Relaxed structures: P4/nmm PrSF(001) on P4/nmm LaSF(001)

5 cells of PrSF(001) on 5 of LaSF(001), with [1-20] along [120]; the film is strained by +1.7% and +1.7% in the plane and −1.8% along its normal. The learned potential PET-MAD placed the film on the substrate, for up to three pairs of terminations. DFT then relaxed up to 6 Å on each side of the interface, with the rest of the substrate held and the rest of the film rigid, and the same atoms of each slab alone.

The interface (60 F, 30 La, 30 Pr and 60 S atoms), relaxed in r2SCAN+rVV10:
180
Lattice="4.0386 8.0772 0 -8.0772 4.0386 0 0 0 53.76" pbc="T T F"
S -6.056 4.04 6.723
S -2.017 4.04 6.723
S -6.056 8.078 6.723
S -2.017 8.078 6.723
S 2.022 8.078 6.723
La 0.004 2.014 7.618
La -4.034 6.053 7.618
La 0.004 6.053 7.618
La -4.034 10.092 7.618
La 0.004 10.092 7.618
F -2.017 2.016 9.233
F -4.033 4.034 9.235
F 0.006 4.034 9.235
F -6.055 6.054 9.233
F -2.017 6.054 9.233
F 2.022 6.054 9.233
F -4.033 8.072 9.235
F 0.006 8.072 9.235
F -2.017 10.093 9.233
F -4.033 12.111 9.235
La -6.056 4.037 10.839
La -2.017 4.037 10.839
La -6.056 8.076 10.839
La -2.017 8.076 10.839
La 2.022 8.076 10.839
S -4.039 2.019 11.663
S 0 2.019 11.663
S -4.039 6.058 11.663
S 0 6.058 11.663
S -4.039 10.097 11.663
S -6.058 4.039 13.769
S -2.019 4.039 13.769
S 2.019 4.039 13.769
S -2.019 8.077 13.769
S 2.019 8.077 13.769
La -4.039 2.019 14.591
La 0 2.019 14.591
La -4.039 6.058 14.591
La 0 6.058 14.591
La -4.039 10.097 14.591
F 0 0 16.182
F -2.019 2.019 16.182
F -4.039 4.039 16.182
F 0 4.039 16.182
F -6.058 6.058 16.182
F -2.019 6.058 16.182
F 2.019 6.058 16.182
F -4.039 8.077 16.182
F 0 8.077 16.182
F -2.019 10.096 16.182
La -6.058 4.039 17.773
La -2.019 4.039 17.773
La 2.019 4.039 17.773
La -2.019 8.077 17.773
La 2.019 8.077 17.773
S -4.039 2.019 18.596
S 0 2.019 18.596
S -4.039 6.058 18.596
S 0 6.058 18.596
S -4.039 10.097 18.596
S -6.058 4.039 20.701
S -2.019 4.039 20.701
S 2.019 4.039 20.701
S -2.019 8.077 20.701
S 2.019 8.077 20.701
La -0.011 2.018 21.497
La -4.029 6.06 21.494
La -4.039 10.097 21.525
La 0 10.081 21.55
La 0 6.074 21.552
F 0.01 0.068 23.149
F -1.996 2.029 23.108
F 0.019 4.004 23.109
F -4.06 4.075 23.117
F 2.063 6.043 23.077
F -2.054 6.051 23.115
F -0.003 8.077 23.053
F -2.061 10.11 23.079
F -6.055 6.059 23.197
F -4.048 8.011 23.157
La -6.053 4.023 24.656
La -2.021 4.04 24.681
La 2.01 4.055 24.66
La -2.039 8.064 24.777
La 2.033 8.095 24.781
S 0.064 6.099 25.418
S -0.066 10.045 25.425
S -4.037 10.108 25.509
S -0.115 2.126 25.719
S -3.934 5.958 25.748
S 2.633 7.719 28.198
S -2.736 8.506 28.217
S -6.112 6.107 28.401
S -3.702 2.936 28.486
S -0.46 5.212 28.483
Pr -0.866 2.439 29.128
Pr -3.287 5.717 29.114
Pr -0.056 8.115 29.239
Pr -6.5 3.271 29.259
Pr 2.346 4.881 29.259
F 0.3 0.807 30.727
F -4.452 7.349 30.731
F -4.096 10.136 30.699
F 0.781 3.648 30.8
F -2.077 4.074 30.815
F -4.938 4.507 30.799
F 1.188 6.504 30.774
F -1.682 6.925 30.77
F 1.572 9.302 30.766
F -1.301 9.727 30.779
Pr -3.679 2.877 32.289
Pr -0.477 5.278 32.29
Pr -6.114 6.097 32.312
Pr 2.766 7.721 32.34
Pr -2.88 8.509 32.337
S -0.865 2.461 33.134
S -6.519 3.269 33.134
S 2.366 4.885 33.134
S -3.288 5.692 33.134
S -0.057 8.115 33.134
S -3.692 2.865 35.206
S -0.461 5.288 35.206
S -6.115 6.096 35.206
S 2.77 7.711 35.206
S -2.884 8.519 35.206
Pr -0.866 2.46 36.02
Pr -6.52 3.268 36.02
Pr 2.365 4.884 36.02
Pr -3.289 5.691 36.02
Pr -0.058 8.114 36.02
F 0.345 0.846 37.575
F -2.481 1.249 37.573
F 0.749 3.672 37.573
F -2.078 4.077 37.575
F -4.904 4.479 37.573
F 1.153 6.5 37.575
F -1.674 6.903 37.573
F -4.501 7.308 37.575
F -1.27 9.731 37.575
F -4.097 10.134 37.573
Pr -3.692 2.866 39.127
Pr -0.461 5.289 39.127
Pr -6.115 6.097 39.127
Pr 2.769 7.712 39.127
Pr -2.885 8.52 39.127
S -0.865 2.461 39.941
S -6.519 3.269 39.941
S 2.366 4.885 39.941
S -3.288 5.692 39.941
S -0.057 8.115 39.941
S -3.692 2.865 42.013
S -0.461 5.288 42.013
S -6.115 6.096 42.013
S 2.77 7.711 42.013
S -2.884 8.519 42.013
Pr -0.868 2.458 42.847
Pr -6.522 3.266 42.847
Pr 2.363 4.881 42.847
Pr -3.291 5.689 42.847
Pr -0.06 8.112 42.847
F 0.351 0.843 44.448
F -2.478 1.244 44.448
F 0.753 3.668 44.448
F -2.072 4.074 44.448
F -4.901 4.475 44.448
F 1.159 6.497 44.448
F -1.67 6.899 44.448
F -4.495 7.305 44.448
F -1.264 9.728 44.448
F -4.094 10.129 44.448
Pr -3.69 2.86 46.065
Pr -0.459 5.283 46.065
Pr -6.113 6.09 46.065
Pr 2.772 7.706 46.065
Pr -2.882 8.514 46.065
S -0.862 2.461 46.96
S -6.516 3.269 46.96
S 2.369 4.884 46.96
S -3.285 5.692 46.96
S -0.054 8.115 46.96

The strained slab of P4/nmm PrSF(001) alone (30 F, 30 Pr and 30 S atoms), relaxed in r2SCAN+rVV10:
90
Lattice="4.0386 8.0772 0 -8.0772 4.0386 0 0 0 32" pbc="T T F"
S -3.696 2.87 6.731
S -0.465 5.293 6.731
S -6.119 6.101 6.731
S 2.766 7.717 6.731
S -2.889 8.524 6.731
Pr -0.869 2.466 7.63
Pr -6.523 3.274 7.63
Pr 2.362 4.889 7.63
Pr -3.292 5.697 7.63
Pr -0.061 8.12 7.63
F 0.342 0.851 9.192
F -2.485 1.254 9.192
F 0.746 3.678 9.192
F -2.081 4.082 9.192
F -4.908 4.485 9.192
F 1.15 6.505 9.192
F -1.677 6.909 9.192
F -4.504 7.312 9.192
F -1.273 9.736 9.192
F -4.1 10.139 9.192
Pr -3.696 2.87 10.739
Pr -0.465 5.293 10.739
Pr -6.119 6.101 10.739
Pr 2.766 7.716 10.739
Pr -2.888 8.524 10.739
S -0.869 2.466 11.56
S -6.523 3.274 11.56
S 2.362 4.889 11.56
S -3.292 5.697 11.56
S -0.062 8.12 11.56
S -3.696 2.869 13.632
S -0.465 5.292 13.632
S -6.119 6.1 13.632
S 2.766 7.716 13.632
S -2.888 8.523 13.632
Pr -0.87 2.465 14.446
Pr -6.524 3.273 14.446
Pr 2.361 4.888 14.446
Pr -3.293 5.696 14.446
Pr -0.062 8.119 14.446
F 0.341 0.85 16
F -2.486 1.253 15.999
F 0.745 3.676 15.999
F -2.082 4.081 16
F -4.909 4.484 15.999
F 1.149 6.505 16
F -1.678 6.907 15.999
F -4.505 7.312 16
F -1.274 9.735 16
F -4.101 10.138 15.999
Pr -3.696 2.87 17.553
Pr -0.466 5.293 17.553
Pr -6.12 6.101 17.553
Pr 2.765 7.717 17.553
Pr -2.889 8.524 17.553
S -0.869 2.466 18.367
S -6.523 3.274 18.367
S 2.362 4.889 18.367
S -3.292 5.697 18.367
S -0.062 8.12 18.367
S -3.696 2.869 20.439
S -0.465 5.292 20.439
S -6.119 6.1 20.439
S 2.766 7.716 20.439
S -2.888 8.523 20.439
Pr -0.872 2.463 21.272
Pr -6.526 3.271 21.272
Pr 2.359 4.886 21.272
Pr -3.295 5.694 21.272
Pr -0.064 8.117 21.272
F 0.347 0.847 22.874
F -2.482 1.249 22.874
F 0.749 3.672 22.874
F -2.076 4.078 22.874
F -4.905 4.48 22.874
F 1.155 6.501 22.874
F -1.675 6.903 22.874
F -4.499 7.309 22.874
F -1.269 9.732 22.874
F -4.098 10.134 22.874
Pr -3.694 2.864 24.49
Pr -0.463 5.287 24.49
Pr -6.117 6.095 24.49
Pr 2.767 7.71 24.49
Pr -2.887 8.518 24.49
S -0.866 2.466 25.386
S -6.52 3.273 25.386
S 2.365 4.889 25.386
S -3.289 5.697 25.386
S -0.058 8.12 25.386
